Relaxed point defects in AlN (P63mc)

Each is one defect in a periodic cell, named by the atoms that it adds and removes. Nearby atoms may have rearranged, and its site needn't be the most stable one. Unless it was free, the lattice is the bulk crystal's, which may come from another functional.

One interstitial N atom (Al36N37, net moment 1 μB), relaxed in r2SCAN with the lattice free:
73
Lattice="-4.6666 -8.1269 0.0092 -9.3332 0 0 0 0.0112 -10.018" pbc="T T T"
Al -10.908 -6.336 -9.991
Al -7.755 -6.336 -9.991
Al -9.332 -3.63 -9.98
Al -6.206 -3.617 -10.006
Al -3.124 -3.617 -10.006
Al -7.777 -0.906 -10.008
Al -4.665 -0.909 -9.991
Al -1.553 -0.906 -10.008
N -4.665 -5.827 -8.591
N -10.911 -6.349 -8.068
N -7.752 -6.349 -8.068
N -9.332 -3.641 -8.076
N -6.243 -3.586 -8.081
N -3.087 -3.586 -8.081
N -7.764 -0.941 -8.097
N -4.665 -0.907 -8.079
N -1.566 -0.941 -8.097
Al -9.332 -7.232 -7.483
Al -10.895 -4.532 -7.485
Al -7.768 -4.532 -7.485
Al -4.665 -4.391 -7.451
Al -9.332 -1.83 -7.493
Al -6.22 -1.817 -7.489
Al -3.11 -1.817 -7.489
N -4.665 -6.584 -7.436
Al -12.329 -7.366 -7.348
Al -6.334 -7.366 -7.348
N -9.332 -7.24 -5.577
N -10.886 -4.54 -5.578
N -7.777 -4.54 -5.578
N -9.332 -1.831 -5.58
N -6.22 -1.818 -5.584
N -3.111 -1.818 -5.584
N -12.377 -7.291 -5.468
N -6.286 -7.291 -5.468
N -4.665 -4.468 -5.55
Al -4.665 -6.332 -5.119
Al -9.332 -3.634 -4.98
Al -6.237 -3.61 -4.983
Al -3.093 -3.61 -4.983
Al -4.665 -0.914 -4.982
Al -10.861 -6.331 -4.947
Al -7.802 -6.331 -4.947
Al -7.771 -0.956 -4.946
Al -1.559 -0.956 -4.946
N -10.867 -6.326 -3.057
N -7.797 -6.326 -3.057
N -4.665 -6.329 -3.107
N -9.332 -3.632 -3.068
N -6.248 -3.61 -3.097
N -3.082 -3.61 -3.097
N -7.78 -0.946 -3.061
N -4.665 -0.914 -3.071
N -1.55 -0.946 -3.061
Al -4.665 -4.494 -2.586
Al -12.429 -7.253 -2.549
Al -6.234 -7.253 -2.549
Al -10.886 -4.53 -2.467
Al -7.777 -4.53 -2.467
Al -9.332 -1.839 -2.46
Al -6.218 -1.826 -2.469
Al -3.112 -1.826 -2.469
Al -9.332 -7.241 -2.448
N -4.665 -4.451 -0.72
N -12.428 -7.263 -0.637
N -6.235 -7.263 -0.637
N -10.894 -4.541 -0.557
N -7.77 -4.541 -0.557
N -9.332 -1.838 -0.556
N -6.22 -1.82 -0.568
N -3.11 -1.82 -0.568
N -9.332 -7.241 -0.541
Al -4.665 -6.294 -0.335
